Relaxed point defects in LiTa3O8 (P21/c)

Each is one defect in a periodic cell, named by the atoms that it adds and removes. Nearby atoms may have rearranged, and its site needn't be the most stable one. Unless it was free, the lattice is the bulk crystal's, which may come from another functional.

Li in place of one O atom (Li9O63Ta24, charge -1, atomic moments summing to 1.4 μB), loosely relaxed in r2SCAN:
96
Lattice="7.4633 -5.0443 0.0059 7.4633 5.0443 0.0059 2.9227 0 14.5844" pbc="T T T"
O 2.441 -0.54 0.591
O 9.932 -0.539 0.585
O 6.121 -2.187 0.716
O 6.127 2.862 0.71
Ta 5.231 1.221 1.116
Li 8.854 1.231 1.144
Ta 12.691 1.223 1.133
Li 8.87 -3.814 1.161
O 7.015 0.325 1.414
O 14.478 0.33 1.453
O 3.56 2.117 1.49
O 11.023 2.126 1.512
O 8.51 -2.032 2.285
O 4.678 -0.42 2.253
O 12.16 -0.428 2.27
O 8.499 3.025 2.276
Ta 6.796 -1.302 2.393
Ta 10.409 -1.308 2.417
Ta 6.785 3.736 2.396
Ta 2.944 -1.32 2.453
O 5.864 -2.942 3.192
O 9.608 0.314 3.23
O 2.12 0.351 3.214
O 5.839 2.088 3.154
O 10.552 -2.174 4.128
O 6.787 -0.402 4.102
O 10.51 2.851 4.135
O 14.3 -0.419 4.17
Ta 9.7 -3.807 4.892
Ta 5.877 1.166 4.924
Ta 9.717 1.17 4.936
O 11.653 0.52 5.048
Ta 13.377 1.251 4.982
O 4.144 0.503 5.063
O 7.985 2.081 5.053
O 7.976 -2.94 5.196
Li 11.51 -1.308 5.77
O 5.685 2.841 5.839
O 9.083 -0.408 5.907
O 9.12 4.668 5.855
O 5.654 -2.226 6.02
Li 3.757 -1.292 6.159
Ta 7.465 3.725 6.174
Ta 7.396 -1.318 6.462
O 13.99 0.291 6.627
O 6.505 0.36 6.63
O 10.245 -2.984 6.75
O 10.217 2.03 6.738
Li 9.853 -1.221 7.49
O 7.67 3.029 7.881
O 3.846 -0.359 7.999
O 11.384 -0.3 7.987
Ta 10.393 -3.795 8.453
Li 13.948 1.149 8.475
Li 6.569 1.318 8.454
Ta 10.448 1.349 8.472
O 12.219 -2.871 8.745
O 8.839 0.373 8.697
O 8.731 -4.689 8.761
O 12.247 2.212 8.785
O 9.902 -2.063 9.421
Ta 7.979 -1.31 9.372
O 6.168 -0.447 9.515
O 13.683 -0.521 9.574
O 9.89 2.959 9.588
Ta 4.49 -1.201 9.704
Ta 11.96 -1.249 9.675
Ta 8.104 3.809 9.759
O 7.293 -2.89 10.418
O 11.039 0.442 10.44
O 3.522 0.468 10.435
O 7.298 2.168 10.45
O 8.18 -0.342 11.282
O 15.709 -0.339 11.426
O 11.982 -2.086 11.457
O 11.983 2.964 11.479
Ta 7.459 1.164 12.084
Ta 14.874 1.344 12.121
Ta 11.025 1.281 12.23
Ta 11.028 -3.74 12.255
O 9.312 -3.015 12.318
O 5.632 0.411 12.339
O 13.14 0.423 12.341
O 9.317 2.008 12.325
O 14.268 -2.15 13.099
O 6.793 -2.12 13.097
O 3.315 -0.336 13.168
O 10.809 -0.343 13.156
Li 8.981 -1.256 13.437
Ta 12.661 -1.249 13.439
Li 8.901 3.777 13.415
Ta 5.122 -1.237 13.463
O 11.682 -2.855 13.897
O 11.688 2.171 13.901
O 7.904 0.509 13.999
O 15.361 0.549 14.017

Li in place of one O atom (Li9O63Ta24, charge -3), loosely relaxed in r2SCAN:
96
Lattice="7.4633 -5.0443 0.0059 7.4633 5.0443 0.0059 2.9227 0 14.5844" pbc="T T T"
O 2.443 -0.519 0.572
O 9.931 -0.498 0.579
O 6.127 -2.174 0.693
O 6.13 2.886 0.711
Ta 5.22 1.249 1.11
Ta 12.71 1.23 1.115
Li 8.833 1.257 1.097
Li 8.904 -3.797 1.163
O 7.017 0.349 1.382
O 14.489 0.343 1.458
O 3.56 2.144 1.485
O 11.036 2.128 1.492
O 4.685 -0.412 2.221
O 8.508 -2.007 2.268
O 12.174 -0.41 2.263
O 8.497 3.03 2.263
Ta 2.945 -1.324 2.438
Ta 6.79 -1.275 2.373
Ta 10.394 -1.249 2.403
Ta 6.779 3.745 2.409
O 5.883 -2.913 3.195
O 2.126 0.347 3.174
O 9.641 0.335 3.241
O 5.847 2.102 3.155
O 10.537 -2.166 4.102
O 6.803 -0.363 4.054
O 10.519 2.878 4.115
O 14.293 -0.403 4.174
Ta 9.785 -3.797 4.849
Ta 5.901 1.155 4.948
O 4.174 0.445 5.01
Ta 9.752 1.18 4.988
Ta 13.383 1.305 5.001
O 7.966 2.085 5.043
O 11.674 0.555 5.087
O 8.04 -2.953 5.304
O 5.617 2.859 5.821
O 9.043 4.7 5.847
O 9.138 -0.362 5.912
O 5.713 -2.192 6.032
Ta 7.41 3.682 6.133
Li 11.278 -1.244 6.178
Li 3.784 -1.24 6.291
Ta 7.507 -1.296 6.547
O 6.518 0.377 6.634
O 10.301 -3.1 6.695
O 14.005 0.316 6.665
O 10.2 2.112 6.746
Li 8.207 -3.935 7.087
O 7.635 3.058 7.862
O 3.816 -0.268 8.034
O 11.363 -0.265 8.017
Ta 10.387 -3.588 8.517
Li 13.684 1.196 8.547
Li 6.616 1.289 8.494
Ta 10.364 1.343 8.477
O 8.78 -4.712 8.727
O 12.272 -2.808 8.734
O 8.744 0.442 8.7
O 12.178 2.268 8.763
Ta 8.061 -1.388 9.19
O 6.211 -0.481 9.488
O 9.973 -1.985 9.649
Ta 4.494 -1.128 9.644
O 13.677 -0.468 9.593
O 9.852 2.964 9.598
Ta 11.933 -1.203 9.679
Ta 8.097 3.858 9.743
O 7.307 -2.874 10.391
O 11.039 0.516 10.438
O 7.288 2.197 10.445
O 3.534 0.54 10.455
O 8.201 -0.324 11.311
O 15.734 -0.303 11.422
O 12.035 -2.04 11.487
O 11.971 3.024 11.477
Ta 7.48 1.165 12.042
Ta 14.889 1.394 12.082
Ta 11.028 1.341 12.218
Ta 11.041 -3.692 12.265
O 9.32 -2.97 12.336
O 5.635 0.454 12.336
O 13.143 0.473 12.337
O 9.314 2.054 12.327
O 6.791 -2.09 13.09
O 14.3 -2.092 13.12
O 10.817 -0.29 13.147
O 3.315 -0.283 13.177
Ta 5.124 -1.201 13.435
Li 9.006 -1.202 13.387
Ta 12.69 -1.21 13.412
Li 8.831 3.799 13.359
O 11.701 -2.808 13.91
O 11.686 2.212 13.903
O 7.897 0.545 13.995
O 15.372 0.561 14.01

Li in place of one O atom (Li9O63Ta24, charge -2, atomic moments summing to 0.7 μB), loosely relaxed in r2SCAN:
96
Lattice="7.4633 -5.0443 0.0059 7.4633 5.0443 0.0059 2.9227 0 14.5844" pbc="T T T"
O 2.445 -0.519 0.571
O 9.935 -0.501 0.583
O 6.128 -2.172 0.702
O 6.13 2.892 0.712
Ta 12.708 1.234 1.11
Ta 5.226 1.252 1.105
Li 8.835 1.259 1.095
Li 8.9 -3.793 1.163
O 7.019 0.354 1.39
O 14.487 0.352 1.46
O 3.561 2.146 1.486
O 11.038 2.135 1.497
O 4.684 -0.405 2.223
O 8.51 -1.999 2.276
O 12.171 -0.403 2.265
O 8.497 3.039 2.263
Ta 2.947 -1.314 2.426
Ta 6.796 -1.267 2.374
Ta 10.405 -1.258 2.402
Ta 6.781 3.754 2.404
O 5.883 -2.908 3.208
O 9.64 0.344 3.237
O 2.123 0.352 3.175
O 5.845 2.109 3.154
O 10.538 -2.161 4.107
O 6.797 -0.363 4.066
O 10.515 2.881 4.115
O 14.284 -0.387 4.178
Ta 9.778 -3.795 4.845
Ta 5.886 1.169 4.935
O 4.164 0.454 5.018
Ta 9.748 1.205 4.954
Ta 13.385 1.308 4.995
O 7.972 2.094 5.034
O 11.672 0.572 5.094
O 8.036 -2.946 5.301
O 5.62 2.865 5.824
O 9.039 4.702 5.848
O 9.134 -0.358 5.89
O 5.731 -2.172 6.033
Ta 7.408 3.688 6.141
Li 11.284 -1.25 6.183
Li 3.784 -1.245 6.293
Ta 7.511 -1.268 6.518
O 6.524 0.395 6.623
O 10.276 -3.097 6.71
O 14.006 0.324 6.666
O 10.192 2.081 6.746
Li 8.213 -3.933 7.078
O 7.637 3.056 7.864
O 3.818 -0.273 8.036
O 11.367 -0.272 8.018
Ta 10.392 -3.61 8.519
Li 6.611 1.29 8.496
Ta 10.381 1.336 8.476
Li 13.68 1.168 8.56
O 8.773 -4.712 8.725
O 12.264 -2.814 8.738
O 8.748 0.425 8.695
O 12.182 2.263 8.752
Ta 8.061 -1.365 9.242
O 6.204 -0.494 9.494
O 9.971 -1.997 9.644
O 13.679 -0.481 9.599
O 9.858 2.956 9.591
Ta 11.935 -1.209 9.688
Ta 4.487 -1.137 9.658
Ta 8.1 3.851 9.746
O 7.295 -2.884 10.381
O 11.038 0.508 10.435
O 7.294 2.192 10.444
O 3.533 0.528 10.458
O 8.197 -0.328 11.294
O 15.73 -0.304 11.422
O 12.032 -2.046 11.49
O 11.974 3.013 11.475
Ta 7.477 1.166 12.047
Ta 14.888 1.391 12.086
Ta 11.026 1.334 12.222
Ta 11.04 -3.695 12.268
O 9.316 -2.975 12.332
O 5.637 0.451 12.333
O 13.155 0.466 12.334
O 9.315 2.049 12.326
O 6.797 -2.092 13.084
O 14.3 -2.103 13.116
O 10.823 -0.295 13.147
O 3.32 -0.288 13.177
Ta 5.124 -1.204 13.433
Li 9.007 -1.205 13.387
Ta 12.691 -1.216 13.418
Li 8.832 3.796 13.359
O 11.701 -2.812 13.911
O 11.693 2.208 13.899
O 7.903 0.542 13.992
O 15.367 0.563 14.004

Li in place of one Ta atom (Li9O64Ta23, charge -4), loosely relaxed in r2SCAN:
96
Lattice="7.4633 -5.0443 0.0059 7.4633 5.0443 0.0059 2.9227 0 14.5844" pbc="T T T"
O 2.442 -0.519 0.558
O 9.939 -0.518 0.562
O 6.138 -2.185 0.66
O 6.136 2.879 0.664
Li 8.89 -3.834 1.236
Li 8.897 1.224 1.214
Ta 12.734 1.242 1.166
Ta 5.246 1.276 1.183
O 7.034 0.319 1.35
O 14.489 0.314 1.442
O 3.543 2.136 1.453
O 11.032 2.119 1.469
O 8.518 -2.021 2.229
O 4.698 -0.433 2.211
O 12.163 -0.43 2.256
O 8.524 3.002 2.251
Ta 6.805 -1.277 2.378
Ta 6.795 3.703 2.433
Ta 2.962 -1.34 2.482
Ta 10.412 -1.293 2.452
O 5.84 -2.93 3.098
O 2.138 0.339 3.148
O 5.845 2.079 3.08
O 9.586 0.337 3.154
O 6.807 -0.366 4.029
O 10.535 -2.184 4.105
O 14.31 -0.495 4.148
O 10.556 2.899 4.127
Ta 9.656 -3.835 4.867
O 7.939 -3.089 4.924
O 4.139 0.48 5.047
O 11.661 0.563 5.001
Ta 9.723 1.071 4.958
Ta 13.392 1.416 5.012
Ta 5.923 1.068 5.102
O 7.989 2.088 5.062
O 5.617 2.878 5.804
O 9.084 4.639 5.823
O 5.501 -2.147 5.885
O 9.258 -0.389 5.876
Li 11.227 -1.243 6.034
Li 3.776 -1.258 6.074
Ta 7.379 3.734 6.093
Li 7.485 -1.273 6.238
O 13.975 0.341 6.593
O 10.189 -3.057 6.721
O 6.474 0.408 6.677
O 10.202 2.061 6.757
O 7.629 3.084 7.867
O 7.658 -2.126 7.976
O 3.85 -0.323 8.021
O 11.353 -0.321 8.008
Li 14.057 1.32 8.31
Ta 10.398 -3.731 8.421
Li 6.612 1.258 8.371
Ta 10.419 1.301 8.418
O 12.225 -2.852 8.736
O 8.769 -4.66 8.803
O 8.765 0.407 8.786
O 12.216 2.2 8.76
Ta 8.097 -1.301 9.502
O 9.937 -2.09 9.573
O 6.214 -0.466 9.587
O 13.684 -0.486 9.568
O 9.878 2.943 9.557
Ta 4.521 -1.201 9.666
Ta 11.975 -1.223 9.668
Ta 8.11 3.8 9.697
O 3.566 0.447 10.458
O 11.039 0.44 10.453
O 7.324 2.187 10.498
O 7.332 -2.836 10.556
O 8.236 -0.347 11.413
O 15.697 -0.335 11.399
O 12.013 -2.084 11.457
O 11.99 2.962 11.453
Ta 7.474 1.19 12.149
Ta 11.054 -3.744 12.241
Ta 11.04 1.293 12.23
Ta 14.907 1.296 12.193
O 5.66 0.419 12.345
O 13.144 0.427 12.347
O 9.344 2.04 12.333
O 9.346 -3.022 12.354
O 6.805 -2.137 13.144
O 14.288 -2.126 13.109
O 10.817 -0.34 13.146
O 3.331 -0.337 13.154
Ta 12.658 -1.252 13.453
Ta 5.141 -1.237 13.471
Li 8.964 -1.215 13.457
Li 8.922 3.785 13.465
O 11.71 -2.865 13.9
O 11.698 2.171 13.899
O 15.396 0.521 14.029
O 7.913 0.558 14.017

Li in place of one Ta atom (Li9O64Ta23, charge -3, atomic moments summing to 0.8 μB), loosely relaxed in r2SCAN:
96
Lattice="7.4633 -5.0443 0.0059 7.4633 5.0443 0.0059 2.9227 0 14.5844" pbc="T T T"
O 2.438 -0.519 0.573
O 9.942 -0.53 0.569
O 6.133 -2.18 0.668
O 6.134 2.866 0.688
Ta 5.234 1.245 1.132
Li 8.912 -3.828 1.223
Li 8.893 1.224 1.202
Ta 12.712 1.248 1.161
O 7.025 0.324 1.365
O 14.495 0.333 1.445
O 3.556 2.13 1.461
O 11.023 2.121 1.473
O 8.52 -2.028 2.235
O 4.693 -0.426 2.221
O 12.167 -0.429 2.256
O 8.514 3.01 2.27
Ta 6.81 -1.289 2.371
Ta 10.416 -1.295 2.444
Ta 6.8 3.744 2.413
Ta 2.958 -1.339 2.492
O 5.833 -2.926 3.11
O 5.839 2.086 3.103
O 2.155 0.34 3.175
O 9.592 0.326 3.167
O 6.803 -0.358 4.034
O 10.543 -2.203 4.102
O 10.539 2.887 4.135
O 14.301 -0.501 4.152
Ta 9.629 -3.811 4.879
O 7.925 -3.083 4.923
Ta 5.87 1.163 4.891
O 11.662 0.554 5.021
Ta 9.732 1.049 4.969
Ta 13.375 1.424 5.016
O 4.179 0.457 5.06
O 7.952 2.019 5.129
O 5.611 2.857 5.797
O 9.079 4.634 5.821
O 5.515 -2.12 5.89
O 9.268 -0.421 5.877
Li 3.738 -1.297 6.086
Li 11.217 -1.247 6.064
Ta 7.373 3.752 6.109
Li 7.552 -1.307 6.207
O 13.97 0.346 6.598
O 6.553 0.447 6.647
O 10.208 -3.076 6.71
O 10.196 2.05 6.757
O 7.62 3.087 7.867
O 7.659 -2.11 7.96
O 3.883 -0.319 8.01
O 11.354 -0.319 8.014
Li 14.033 1.344 8.311
Ta 10.417 -3.736 8.426
Ta 10.419 1.303 8.43
Li 6.608 1.29 8.458
O 12.234 -2.848 8.734
O 8.781 -4.662 8.792
O 8.761 0.408 8.779
O 12.216 2.203 8.761
Ta 8.107 -1.309 9.5
O 9.942 -2.095 9.567
O 6.22 -0.461 9.578
O 13.691 -0.483 9.573
O 9.878 2.95 9.555
Ta 4.529 -1.205 9.68
Ta 11.98 -1.215 9.675
Ta 8.12 3.825 9.71
O 7.327 -2.84 10.543
O 3.567 0.447 10.45
O 11.038 0.442 10.455
O 7.318 2.188 10.479
O 8.236 -0.349 11.402
O 15.702 -0.333 11.407
O 12.013 -2.084 11.459
O 11.991 2.96 11.458
Ta 7.464 1.193 12.115
Ta 11.05 -3.743 12.241
Ta 11.035 1.293 12.236
Ta 14.898 1.312 12.192
O 5.658 0.416 12.342
O 13.147 0.425 12.35
O 9.334 2.032 12.334
O 9.341 -3.021 12.354
O 6.8 -2.135 13.145
O 14.292 -2.135 13.11
O 3.33 -0.336 13.157
O 10.82 -0.34 13.153
Li 8.977 -1.225 13.431
Ta 12.663 -1.255 13.45
Ta 5.135 -1.231 13.479
Li 8.91 3.777 13.452
O 11.709 -2.865 13.897
O 11.695 2.174 13.904
O 7.905 0.534 14
O 15.39 0.522 14.033

Ta in place of one O atom (Li8O63Ta25, charge +1), loosely relaxed in r2SCAN:
96
Lattice="7.4633 -5.0443 0.0059 7.4633 5.0443 0.0059 2.9227 0 14.5844" pbc="T T T"
O 2.484 -0.545 0.573
O 9.927 -0.506 0.595
O 6.153 -2.183 0.695
O 6.151 2.873 0.71
Ta 5.237 1.244 1.138
Li 8.87 1.238 1.149
Li 8.898 -3.811 1.169
Ta 12.71 1.231 1.153
O 7.036 0.343 1.417
O 14.506 0.341 1.45
O 3.563 2.139 1.477
O 11.043 2.129 1.482
O 8.523 -2.024 2.261
Ta 6.815 -1.297 2.335
O 4.72 -0.41 2.262
O 12.169 -0.412 2.267
O 8.532 3.02 2.271
Ta 2.982 -1.312 2.415
Ta 10.423 -1.297 2.416
Ta 6.828 3.744 2.366
O 5.847 -2.933 3.149
O 5.839 2.102 3.135
O 2.135 0.344 3.154
O 9.58 0.344 3.178
O 10.54 -2.175 4.116
O 6.872 -0.382 4.119
O 10.552 2.871 4.118
O 14.282 -0.441 4.16
Ta 9.683 -3.84 4.836
Ta 9.692 1.246 4.838
Ta 5.84 1.239 4.895
Ta 13.339 1.205 4.913
O 7.931 -2.948 5.001
O 4.143 0.507 5.005
O 11.62 0.518 4.986
O 7.955 2.11 5.034
Li 11.464 -1.264 5.635
O 9.207 -0.407 5.821
O 5.643 2.863 5.843
O 9.101 4.659 5.819
O 5.605 -2.258 5.956
Ta 7.294 -1.255 6.025
Li 3.729 -1.258 6.187
Ta 7.445 3.749 6.183
O 13.977 0.318 6.605
O 6.508 0.368 6.585
O 10.197 -3.085 6.702
O 10.179 2.003 6.722
Ta 9.46 -1.458 7.635
O 7.655 3.024 7.883
O 3.862 -0.401 8
O 11.233 -0.357 7.993
Li 6.544 1.292 8.419
Li 13.997 1.137 8.485
Ta 10.4 1.378 8.455
Ta 10.367 -3.808 8.623
O 8.767 0.352 8.729
O 12.225 2.153 8.744
O 12.187 -2.826 8.76
O 16.159 0.334 8.814
O 6.24 -0.513 9.494
Ta 4.511 -1.233 9.64
O 13.682 -0.509 9.577
O 9.885 2.944 9.591
O 9.914 -2.052 9.703
Ta 11.985 -1.243 9.77
Ta 8.095 3.787 9.763
Ta 8.012 -1.268 9.868
O 11.03 0.447 10.438
O 7.257 -2.933 10.464
O 3.575 0.407 10.47
O 7.287 2.137 10.477
O 15.703 -0.374 11.438
O 12.034 -2.112 11.49
O 8.34 -0.276 11.481
O 11.994 2.954 11.457
Ta 7.426 1.309 12.197
Ta 11.015 1.318 12.221
Ta 14.885 1.268 12.207
Ta 11.042 -3.765 12.279
O 9.328 -3.045 12.321
O 5.681 0.408 12.345
O 13.146 0.399 12.346
O 9.327 2.076 12.358
O 6.826 -2.142 13.093
O 14.275 -2.125 13.148
O 3.348 -0.347 13.189
O 10.82 -0.33 13.156
Li 8.98 -1.209 13.41
Ta 5.155 -1.256 13.454
Ta 12.607 -1.225 13.483
Li 8.975 3.783 13.456
O 11.691 -2.861 13.915
O 11.713 2.163 13.891
O 7.914 0.526 14.029
O 15.378 0.52 14.033

Ta in place of one O atom (Li8O63Ta25, charge +3), loosely relaxed in r2SCAN:
96
Lattice="7.4633 -5.0443 0.0059 7.4633 5.0443 0.0059 2.9227 0 14.5844" pbc="T T T"
O 2.475 -0.505 0.597
O 9.936 -0.508 0.594
O 6.146 -2.214 0.723
O 6.154 2.8 0.683
Ta 5.234 1.157 1.122
Ta 12.7 1.202 1.149
Li 8.863 -3.828 1.159
Li 8.873 1.219 1.173
O 14.503 0.293 1.42
O 7.03 0.289 1.461
O 3.581 2.098 1.473
O 11.038 2.11 1.495
O 8.523 2.988 2.24
O 8.534 -2.056 2.28
O 4.7 -0.458 2.259
O 12.193 -0.461 2.264
Ta 6.805 3.684 2.288
Ta 6.815 -1.362 2.373
Ta 2.959 -1.342 2.415
Ta 10.443 -1.342 2.37
O 5.869 -3.047 3.163
O 2.109 0.312 3.19
O 9.64 0.307 3.174
O 5.838 2.067 3.163
O 10.55 -2.175 4.118
O 10.507 2.833 4.127
O 6.755 -0.548 4.187
O 14.366 -0.508 4.173
Ta 9.74 -3.793 4.813
Ta 9.772 1.153 4.838
Ta 5.862 1.121 4.87
Ta 13.348 1.17 4.945
O 7.938 1.95 4.946
O 4.137 0.458 5.005
O 7.93 -3.034 5.093
O 11.639 0.419 5.124
O 9.081 -0.432 5.802
Ta 7.685 3.703 5.81
Li 10.8 -1.32 5.869
O 1.769 -0.336 5.895
O 5.585 2.739 5.941
O 5.645 -2.337 5.979
Li 3.793 -1.257 6.152
Ta 7.421 -1.334 6.199
O 6.513 0.293 6.592
O 10.198 -2.994 6.709
O 10.083 2.061 6.705
Ta 13.166 -1.145 7.568
O 7.589 3.226 7.76
O 7.692 -1.974 7.923
O 11.376 -0.211 7.898
O 3.884 -0.272 8.003
Ta 10.393 -3.735 8.404
Ta 10.386 1.418 8.416
Li 6.65 1.139 8.469
O 12.246 -2.711 8.618
O 12.191 2.265 8.747
O 8.73 -4.576 8.772
O 8.777 0.435 8.765
Li 14.129 1.54 8.756
O 13.664 -0.436 9.468
O 9.866 3.037 9.51
O 9.937 -2.031 9.591
O 6.259 -0.451 9.576
Ta 4.533 -1.145 9.698
Ta 8.144 -1.156 9.768
Ta 11.79 -1.138 9.842
Ta 8.148 3.906 9.773
O 3.587 0.529 10.413
O 10.989 0.543 10.429
O 7.308 2.242 10.434
O 7.333 -2.811 10.499
O 8.275 -0.28 11.422
O 15.722 -0.298 11.418
O 12.06 -2.09 11.476
O 11.991 3.01 11.454
Ta 7.408 1.374 12.153
Ta 14.879 1.369 12.22
Ta 11.032 -3.731 12.257
O 9.331 -2.992 12.345
O 13.147 0.447 12.314
O 5.682 0.451 12.337
Ta 11.028 1.384 12.28
O 9.312 2.08 12.335
O 6.821 -2.092 13.133
O 14.291 -2.09 13.123
O 10.826 -0.294 13.14
O 3.346 -0.312 13.169
Ta 5.159 -1.175 13.472
Li 8.99 -1.204 13.451
Ta 12.615 -1.196 13.467
Li 8.951 3.816 13.472
O 11.706 -2.823 13.89
O 11.709 2.225 13.906
O 7.907 0.531 13.986
O 15.37 0.526 14.016

Ta in place of one O atom (Li8O63Ta25, charge +5), loosely relaxed in r2SCAN:
96
Lattice="7.4633 -5.0443 0.0059 7.4633 5.0443 0.0059 2.9227 0 14.5844" pbc="T T T"
O 2.497 -0.507 0.611
O 9.949 -0.473 0.62
O 6.154 -2.242 0.702
O 6.182 2.797 0.692
Ta 5.235 1.162 1.11
Ta 12.703 1.168 1.115
Li 8.874 -3.831 1.17
Li 8.884 1.24 1.184
O 7.051 0.294 1.435
O 14.51 0.299 1.435
O 3.595 2.109 1.47
O 11.06 2.099 1.493
O 8.549 -2.051 2.269
Ta 6.832 -1.354 2.307
O 4.726 -0.455 2.253
O 12.221 -0.464 2.279
O 8.553 2.99 2.254
Ta 6.831 3.677 2.288
Ta 2.991 -1.363 2.414
Ta 10.458 -1.336 2.367
O 5.846 -3.039 3.15
O 2.142 0.293 3.213
O 9.691 0.309 3.207
O 5.87 2.067 3.164
O 10.548 -2.184 4.112
O 10.547 2.819 4.144
O 6.784 -0.573 4.161
O 14.454 -0.505 4.208
Ta 9.794 -3.801 4.808
Ta 5.922 1.055 4.814
Ta 9.845 1.143 4.863
Ta 13.433 1.192 4.858
O 4.179 0.467 5.009
O 7.964 1.95 4.968
O 7.947 -3.075 5.116
O 11.726 0.385 5.217
Li 10.707 -1.346 5.8
O 9.084 -0.424 5.802
Ta 7.818 3.689 5.817
O 5.527 2.784 5.853
O 5.69 -2.37 5.976
O 1.856 -0.341 5.954
Li 3.865 -1.251 6.201
Ta 7.438 -1.342 6.22
O 6.522 0.291 6.576
O 10.227 -2.974 6.724
O 10.064 2.085 6.725
Ta 12.952 -1.17 7.372
O 7.404 3.192 7.694
O 7.712 -1.979 7.94
O 11.371 -0.218 7.895
O 3.904 -0.218 8.03
Ta 10.352 -3.725 8.425
Ta 10.356 1.457 8.444
Li 6.641 1.169 8.463
O 12.284 -2.605 8.636
O 8.697 -4.583 8.718
O 8.777 0.44 8.773
Li 14.071 1.565 8.786
O 12.156 2.294 8.766
O 13.521 -0.443 9.313
O 9.792 3.056 9.473
O 9.996 -1.989 9.598
O 6.262 -0.438 9.588
Ta 4.527 -1.109 9.726
Ta 8.05 3.89 9.696
Ta 8.126 -1.142 9.785
Ta 11.767 -1.134 10.017
O 10.977 0.538 10.434
O 3.57 0.558 10.43
O 7.26 2.25 10.424
O 7.345 -2.804 10.491
O 15.623 -0.3 11.325
O 8.267 -0.274 11.434
O 12.072 -2.109 11.536
O 11.969 3.013 11.46
Ta 7.396 1.385 12.158
Ta 14.862 1.351 12.208
Ta 11.011 -3.774 12.318
O 9.315 -3.026 12.347
O 13.116 0.425 12.287
Ta 11.02 1.407 12.328
O 9.294 2.084 12.331
O 5.662 0.447 12.354
O 6.812 -2.111 13.129
O 14.273 -2.087 13.127
O 10.822 -0.299 13.139
O 3.327 -0.345 13.204
Li 8.975 -1.209 13.433
Ta 5.18 -1.174 13.49
Ta 12.607 -1.187 13.513
Li 8.934 3.79 13.481
O 11.689 -2.816 13.916
O 11.707 2.224 13.928
O 7.895 0.535 13.98
O 15.358 0.489 13.987

Ta in place of one O atom (Li8O63Ta25, charge +7), loosely relaxed in r2SCAN:
96
Lattice="7.4633 -5.0443 0.0059 7.4633 5.0443 0.0059 2.9227 0 14.5844" pbc="T T T"
Ta 4.543 -1.43 0.1
O 2.695 -0.738 0.431
O 10.064 -0.553 0.593
O 6.155 -2.299 0.714
O 6.179 2.971 0.702
Li 8.842 -3.74 1.119
Li 8.932 1.186 1.078
Ta 5.292 1.432 1.199
O 11.205 2.161 1.337
O 7.069 0.35 1.424
O 14.489 0.296 1.46
O 3.571 2.092 1.499
Ta 12.813 1.161 1.811
O 4.725 -0.532 2.077
O 8.608 2.967 2.223
O 8.497 -2.052 2.256
Ta 6.873 -1.167 2.446
O 12.204 -0.519 2.415
Ta 10.333 -1.341 2.488
Ta 6.901 3.679 2.501
Ta 2.854 -1.231 2.625
O 5.887 2.044 3.089
O 9.647 0.34 3.18
O 2.086 0.353 3.189
O 5.859 -2.919 3.291
O 10.512 -2.213 4.14
O 10.592 2.845 4.147
O 6.845 -0.413 4.171
O 14.326 -0.425 4.175
Ta 9.726 1.142 4.944
Ta 9.7 -3.797 5.006
O 4.136 0.479 4.988
Ta 5.834 1.217 5.006
O 7.98 2.09 5.022
O 7.93 -2.958 5.094
O 11.634 0.489 5.09
Ta 13.365 1.156 5.203
O 9.098 -0.42 5.829
O 9.111 4.633 5.837
O 5.621 -2.194 5.944
O 5.654 2.873 5.852
Li 3.781 -1.296 6.185
Ta 7.413 -1.299 6.196
Li 11.296 -1.301 6.214
Ta 7.508 3.658 6.204
O 6.491 0.34 6.605
O 14.012 0.248 6.722
O 10.189 1.997 6.726
O 10.195 -3.053 6.754
O 7.686 -2.038 7.862
O 7.693 2.97 7.91
O 11.351 -0.362 8.02
O 3.861 -0.341 8.025
Ta 10.47 1.287 8.423
Ta 10.415 -3.746 8.488
Li 6.535 1.281 8.464
Li 14.077 1.259 8.507
O 8.759 0.402 8.746
O 12.232 2.168 8.741
O 8.762 -4.704 8.814
O 12.201 -2.882 8.765
O 6.237 -0.501 9.534
O 9.848 -2.138 9.613
Ta 4.533 -1.22 9.614
Ta 8.147 -1.152 9.605
O 13.74 -0.514 9.623
O 9.91 2.89 9.594
Ta 12.033 -1.222 9.653
Ta 8.189 3.78 9.684
O 7.199 -2.914 10.309
O 7.242 2.131 10.448
O 3.546 0.396 10.488
O 11.022 0.378 10.458
O 8.189 -0.425 11.4
O 11.932 -2.101 11.477
O 15.727 -0.424 11.475
O 11.992 2.924 11.492
Ta 14.856 1.228 11.853
Ta 7.366 1.264 12.055
Ta 11.027 -3.701 12.189
Ta 11.024 1.204 12.212
O 5.612 0.368 12.34
O 9.282 1.864 12.334
O 9.211 -3.147 12.391
Li 9.49 -1.276 12.384
O 13.201 0.377 12.4
O 6.825 -2.238 13.125
O 10.879 -0.384 13.202
O 3.184 -0.314 13.24
O 6.874 2.804 13.171
Li 8.947 3.586 13.243
Ta 4.782 -1.26 13.277
Ta 12.676 -1.296 13.504
O 11.71 -2.909 13.888
O 11.628 2.127 13.901
O 7.971 0.341 14.118
